Relaxed surfaces of ScInAg2 (Fm-3m)

Miller indices refer to the conventional cell with roughly a = 6.7 Å. A slab's termination, or an adsorbate's site, needn't be the most stable one. Unless it was free, the lattice is the bulk crystal's, which may come from another functional.

A (110) slab (14 Ag, 7 In and 7 Sc atoms), relaxed in r2SCAN:
28
Lattice="4.7656 0 0 0 6.7395 0 0 0 29.1967" pbc="T T F"
Ag 2.383 1.666 7.404
In 0 3.37 7.436
Ag 2.383 5.074 7.404
Sc 0 0 7.49
In 2.383 0 9.834
Sc 2.383 3.37 9.765
Ag 0 1.685 9.859
Ag 0 5.054 9.859
Sc 0 0 12.218
Ag 2.383 1.696 12.2
In 0 3.37 12.225
Ag 2.383 5.044 12.2
In 2.383 0 14.598
Ag 0 1.687 14.598
Sc 2.383 3.37 14.598
Ag 0 5.053 14.598
Sc 0 0 16.979
Ag 2.383 1.696 16.997
In 0 3.37 16.971
Ag 2.383 5.044 16.997
Ag 0 1.685 19.338
Ag 0 5.054 19.338
In 2.383 0 19.363
Sc 2.383 3.37 19.431
Sc 0 0 21.706
Ag 2.383 1.666 21.793
In 0 3.37 21.761
Ag 2.383 5.074 21.793

A (111) slab (16 Ag, 8 In and 8 Sc atoms), relaxed in r2SCAN:
32
Lattice="4.7656 0 0 0 8.2542 0 0 0 30.4643" pbc="T T F"
In 0 2.367 7.747
Ag 2.383 0.913 8.294
Ag 0 5.191 8.571
Sc 2.383 3.696 9.214
Sc 0 8.061 9.521
Ag 2.383 6.51 9.82
Ag 0 2.61 10.667
In 2.383 1.06 11.231
In 0 5.437 11.401
Ag 2.383 3.888 12.112
Ag 0 8.226 12.502
Sc 2.383 6.683 13.076
Sc 0 2.749 13.451
Ag 2.383 1.166 14.11
Ag 0 5.598 14.425
In 2.383 4.053 15.07
In 0 0.074 15.395
Ag 2.383 6.784 16.04
Ag 0 2.961 16.354
Sc 2.383 1.379 17.014
Sc 0 5.698 17.389
Ag 2.383 4.156 17.962
Ag 0 0.239 18.352
In 2.383 6.944 19.063
In 0 3.067 19.233
Ag 2.383 1.517 19.798
Ag 0 5.871 20.644
Sc 2.383 4.32 20.943
Sc 0 0.431 21.25
Ag 2.383 7.19 21.894
Ag 0 3.214 22.171
In 2.383 1.76 22.717

A (100) slab (10 Ag, 5 In and 5 Sc atoms), relaxed in r2SCAN with the first 8 atoms held:
20
Lattice="4.7656 0 0 0 4.7656 0 0 0 30.064" pbc="T T F"
Sc 0 0 12.505
In 2.383 2.383 12.505
Ag 2.383 0 14.19
Ag 0 2.383 14.19
In 0 0 15.874
Sc 2.383 2.383 15.874
Ag 2.383 0 17.559
Ag 0 2.383 17.559
Ag 2.383 0 7.469
Ag 0 2.383 7.469
In 0 0 9.074
Sc 2.383 2.383 9.19
Ag 2.383 0 10.834
Ag 0 2.383 10.834
Sc 0 0 19.217
In 2.383 2.383 19.252
Ag 2.383 0 20.958
Ag 0 2.383 20.958
Sc 2.383 2.383 22.6
In 0 0 22.663

A (331) slab (28 Ag, 14 In and 14 Sc atoms), relaxed in r2SCAN:
56
Lattice="4.7656 0 0 0 20.7727 0 0 0 25.7231" pbc="T T F"
Ag 2.383 18.926 7.827
Sc 0 20.594 7.761
Ag 0 8.531 7.997
In 0 17.398 8.296
In 2.383 6.906 8.38
Ag 0 5.391 8.532
Ag 2.383 15.797 8.564
Sc 2.383 3.842 9.044
Ag 0 2.339 9.111
Sc 0 14.263 9.092
Ag 2.383 12.657 9.208
Ag 2.383 9.544 9.394
In 2.383 0.646 9.612
In 0 11.033 9.708
Ag 0 19.612 10.301
Sc 2.383 17.976 10.547
Sc 0 7.73 10.569
Ag 2.383 5.986 11.142
Ag 0 16.348 11.096
In 0 4.386 11.259
In 2.383 14.745 11.348
Ag 2.383 2.855 11.782
Sc 2.383 11.418 11.829
Ag 0 13.135 11.792
Sc 0 1.17 11.918
Ag 2.383 20.282 12.359
Ag 0 9.903 12.471
In 2.383 8.2 12.862
In 0 18.586 12.862
Ag 0 6.496 13.252
Ag 2.383 16.89 13.364
Sc 0 15.229 13.805
Ag 0 3.265 13.931
Sc 2.383 4.982 13.894
Ag 2.383 13.545 13.942
In 2.383 1.654 14.376
In 0 12.014 14.464
Ag 0 0.051 14.627
Ag 2.383 10.413 14.581
Sc 0 8.669 15.154
Sc 2.383 19.196 15.176
Ag 0 17.561 15.422
In 0 5.366 16.016
In 2.383 15.753 16.111
Ag 2.383 6.856 16.329
Ag 2.383 3.742 16.515
Sc 0 2.137 16.631
Ag 0 14.061 16.612
Sc 2.383 12.558 16.679
Ag 2.383 0.602 17.159
Ag 0 11.009 17.191
In 2.383 9.494 17.343
In 0 19.774 17.427
Ag 0 7.868 17.726
Ag 2.383 18.247 17.896
Sc 0 16.579 17.963

A (211) slab (16 Ag, 8 In and 8 Sc atoms), relaxed in r2SCAN with the first 16 atoms held:
32
Lattice="4.7656 0 0 0 11.6732 0 0 0 24.5299" pbc="T T F"
Ag 0 0.973 10.201
Sc 0 3.891 10.201
Ag 0 6.809 10.201
In 0 9.728 10.201
Sc 2.383 0 11.577
Ag 2.383 2.918 11.577
In 2.383 5.837 11.577
Ag 2.383 8.755 11.577
In 0 1.946 12.953
Ag 0 4.864 12.953
Sc 0 7.782 12.953
Ag 0 10.7 12.953
Ag 2.383 0.973 14.329
Sc 2.383 3.891 14.329
Ag 2.383 6.809 14.329
In 2.383 9.728 14.329
In 0 5.832 7.512
Ag 0 2.919 7.606
Ag 0 8.681 7.6
Sc 0 11.586 7.619
Ag 2.383 4.484 8.196
Ag 2.383 10.328 8.521
In 2.383 1.643 8.65
Sc 2.383 7.458 8.731
Sc 0 0.324 15.799
In 0 6.139 15.88
Ag 0 9.127 16.009
Ag 0 3.298 16.334
Ag 2.383 4.863 16.924
Sc 2.383 7.87 16.911
Ag 2.383 10.775 16.93
In 2.383 1.95 17.017
